Relaxed structures from a DFT study of the gas-phase abstraction SnCl2 + SiH3 → SnCl + SiH3Cl

They can include metastable forms and fragments. Learned potentials proposed many of the starting structures.

The reactants' complex (2 Cl, 3 H, 1 Si and 1 Sn atoms, doublet), relaxed in ωB97X-D3(BJ):
7
pbc="F F F"
Sn -1.203 0.528 0.796
Cl -0.365 0.062 2.927
Cl -2.643 -1.261 0.369
Si 0.793 0.206 -0.812
H 1.337 -1.157 -0.597
H 0.285 0.375 -2.195
H 1.797 1.247 -0.488
